Relaxed surfaces of ScOsGe (P-62m)

Miller indices refer to the conventional cell with roughly a = 7.0 Å, c = 3.4 Å. A slab's termination, or an adsorbate's site, needn't be the most stable one. Unless it was free, the lattice is the bulk crystal's, which may come from another functional.

A (11-21) slab (15 Ge, 15 Os and 15 Sc atoms), relaxed in r2SCAN with the first 13 atoms held:
45
Lattice="7.7693 0 0 -1.5997 7.6028 0 0 0 25.9142" pbc="T T F"
Ge 0.762 0.939 11.121
Os 2.32 2.859 11.096
Ge 6.17 4.411 12.345
Ge 3.047 6.946 12.345
Sc 4.79 2.063 12.587
Sc 1.032 5.112 12.587
Os 2.32 0.416 12.97
Os -0.07 2.356 12.97
Sc 5.679 6.998 13.085
Os 3.843 4.736 13.544
Ge 2.285 2.816 13.569
Ge 6.17 1.22 14.793
Ge -0.076 6.289 14.793
Ge 3.092 0.661 7.519
Ge 0.01 3.162 7.519
Sc 5.729 1.389 7.761
Sc 0.179 5.892 7.761
Sc 2.797 3.447 7.979
Os 5.561 4.249 8.315
Os 3.013 6.317 8.315
Ge 5.43 6.692 8.334
Os 0.801 0.987 8.639
Ge 4.58 2.53 9.897
Ge 1.533 5.003 9.897
Sc 3.254 0.128 10.19
Sc -0.545 3.211 10.19
Os 6.17 0.47 10.484
Os -0.811 6.134 10.484
Sc 4.216 5.196 10.586
Sc 6.365 3.939 15.088
Sc 2.544 7.04 15.088
Os 3.864 2.318 15.486
Os 1.473 4.258 15.486
Sc 1.069 1.318 15.6
Ge 3.871 4.771 15.925
Os 5.457 6.724 16.019
Sc 5.776 1.237 17.496
Sc 0.021 5.907 17.496
Ge 3.087 0.636 17.566
Ge -0.013 3.152 17.566
Os 5.48 4.253 17.642
Os 3.033 6.238 17.642
Sc 2.727 3.361 17.922
Os 0.654 0.806 18.161
Ge 5.292 6.521 18.67

A (10-11) slab (24 Ge, 24 Os and 24 Sc atoms), relaxed in r2SCAN with the first 26 atoms held:
72
Lattice="7.7693 0 0 1.5233 12.4537 0 0 0 26.8538" pbc="T T F"
Os 3.849 4.833 11.496
Os 8.496 11.06 11.496
Ge 4.646 2.33 11.73
Ge 1.523 8.557 11.73
Ge 0.762 0.382 12.228
Sc 6.661 4.111 12.228
Ge 5.408 6.609 12.228
Sc 3.538 10.338 12.228
Ge 1.523 4.661 12.726
Ge 6.17 10.887 12.726
Os 3.117 0.569 12.96
Os 7.763 6.796 12.96
Sc 6.025 0.688 13.427
Sc 2.903 6.915 13.427
Os 0.726 2.353 13.722
Os 5.373 8.58 13.722
Sc 3.538 3.337 14.018
Sc 8.184 9.564 14.018
Os 5.373 5.597 14.485
Os 2.25 11.824 14.485
Ge 6.17 3.094 14.719
Ge 3.047 9.321 14.719
Ge 2.285 1.146 15.217
Sc 8.184 4.875 15.217
Ge 6.931 7.373 15.217
Sc 5.061 11.102 15.217
Sc 4.843 11.489 7.444
Os 5.231 0.67 8.097
Sc 0.232 1.717 8.184
Os 2.199 6.921 8.165
Sc 4.89 8.006 8.156
Ge 2.974 1.632 8.423
Ge 7.622 7.738 8.49
Os 6.805 10.178 8.628
Os 2.281 4.016 8.762
Ge 8.601 11.814 9.02
Ge 4.059 5.64 9.061
Sc 1.982 9.375 9.196
Sc 5.102 3.177 9.255
Ge 7.674 4.064 9.413
Ge 4.544 10.131 9.745
Os 3.07 12.268 9.913
Os 6.249 6.058 9.994
Sc 1.4 6.172 10.442
Sc 6.042 12.376 10.431
Os 6.946 1.532 10.672
Os 3.805 7.768 10.714
Sc 1.948 2.569 10.952
Sc 6.631 8.8 10.988
Ge 3.067 5.422 15.698
Ge 7.69 11.628 15.68
Os 4.661 1.341 15.964
Os 1.559 7.553 16.01
Sc 7.53 1.467 16.374
Sc 4.464 7.749 16.411
Os 2.248 3.135 16.67
Os 6.989 9.343 16.815
Sc 5.052 4.078 17.043
Sc 1.944 10.327 17.065
Os 2.26 0.169 17.45
Os 6.996 6.379 17.508
Ge 7.75 3.847 17.806
Ge 4.543 10.26 17.989
Sc 6.615 12.066 18.118
Sc 2.042 5.619 18.157
Ge 3.676 2.003 18.346
Ge 8.619 8.116 18.398
Os 6.186 1.986 18.564
Os 3.265 8.245 18.625
Ge 4.677 6.212 18.716
Ge 0.408 0.687 18.92
Sc 6.063 8.41 19.188

A (0001) slab (9 Ge, 9 Os and 9 Sc atoms), relaxed in r2SCAN with the first 9 atoms held:
27
Lattice="6.9661 0 0 -3.483 6.0328 0 0 0 23.5005" pbc="T T F"
Os 5.189 0 10.89
Os 0.889 1.539 10.89
Ge 3.483 2.011 10.89
Ge 0 4.022 10.89
Os -2.594 4.494 10.89
Ge 0 0 12.61
Sc 2.794 0 12.61
Sc -1.397 2.42 12.61
Sc 2.086 3.613 12.61
Ge 3.483 2.011 7.238
Ge 0 4.022 7.238
Os 4.934 0 7.696
Os 1.016 1.76 7.696
Os -2.467 4.273 7.696
Ge 0 0 9.047
Sc 2.779 0 9.157
Sc -1.39 2.407 9.157
Sc 2.093 3.626 9.157
Os 5.252 0 14.399
Os 0.857 1.485 14.399
Os -2.626 4.548 14.399
Ge 3.483 2.011 14.464
Ge 0 4.022 14.464
Sc 2.697 0 15.992
Sc -1.348 2.336 15.992
Sc 2.135 3.697 15.992
Ge 0 0 16.299

A (20-21) slab (30 Ge, 30 Os and 30 Sc atoms), relaxed in r2SCAN with the first 28 atoms held:
90
Lattice="9.7911 0 0 4.835 13.0208 0 0 0 26.2402" pbc="T T F"
Ge 9.731 3.704 11.23
Ge 7.252 10.214 11.23
Sc 7.038 4.174 11.301
Sc 4.56 10.684 11.301
Os 4.203 3.501 11.986
Os 11.516 10.012 11.986
Sc 1.638 2.118 12.672
Ge 7.252 6.487 12.742
Sc 8.951 8.629 12.672
Ge 14.565 12.998 12.742
Os 4.203 0.649 13.143
Ge 6.044 2.3 13.12
Os 8.517 2.291 13.097
Sc 4.56 6.199 13.12
Os 11.516 7.159 13.143
Ge 3.566 8.811 13.12
Os 6.039 8.801 13.097
Sc 11.873 12.71 13.12
Ge 2.357 4.624 13.498
Ge 9.67 11.134 13.498
Sc 9.455 5.094 13.569
Sc 6.977 11.604 13.569
Os 6.62 4.422 14.254
Os 4.142 10.932 14.254
Sc 4.056 3.039 14.94
Sc 11.369 9.549 14.94
Ge 2.357 0.897 15.01
Ge 9.67 7.408 15.01
Os 8.874 1.167 7.806
Sc 6.446 0.226 8.123
Ge 1.423 0.589 8.21
Ge 2.412 4.67 8.171
Sc 4.186 6.757 8.208
Ge 9.638 11.073 8.221
Ge 8.528 7.04 8.409
Sc 9.495 4.423 8.626
Sc 6.929 10.896 8.632
Ge 7.188 2.847 8.661
Os 3.748 0.254 8.764
Os 11.014 6.788 8.75
Ge 4.713 9.409 8.801
Os 14.069 11.998 8.823
Os 6.802 5.324 8.912
Sc 4.489 3.142 9.031
Sc 11.834 9.659 9.002
Os 1.744 2.565 9.695
Os 9.07 9.06 9.734
Sc 6.546 7.738 10.282
Sc 8.973 1.248 10.364
Ge 4.815 5.515 10.46
Ge 12.12 12.029 10.454
Os 6.032 1.335 10.772
Os 3.593 7.851 10.771
Os 6.496 12.706 10.815
Ge 3.533 1.374 10.904
Sc 2.097 5.324 10.866
Os 9.037 6.22 10.875
Ge 10.892 7.901 10.895
Sc 9.401 11.827 10.897
Ge 8.506 3.261 15.341
Ge 6.04 9.79 15.346
Sc 9.471 0.675 15.368
Os 1.215 3.25 15.371
Sc 6.984 7.183 15.353
Os 8.562 9.758 15.424
Os 6.684 1.578 15.462
Os 4.19 8.085 15.471
Ge 4.823 5.525 15.783
Ge 12.145 12.032 15.787
Sc 9.387 12.579 15.868
Sc 11.856 6.043 15.955
Os 9.083 5.335 16.515
Os 6.611 11.873 16.547
Sc 6.642 3.948 17.203
Sc 4.133 10.468 17.244
Os 3.481 4.059 17.331
Ge 12.077 8.494 17.435
Os 10.697 10.705 17.416
Os 9.195 2.369 17.496
Os 6.564 8.784 17.48
Sc 2.092 1.631 17.607
Ge 4.843 1.941 17.578
Sc 9.424 8.074 17.613
Ge 10.852 4.231 17.849
Ge 7.206 6.449 18.036
Sc 4.495 6.899 18.046
Ge 8.143 10.549 17.998
Sc 7.115 0.469 18.099
Ge 14.606 12.994 18.058
Os 9.494 12.569 18.415
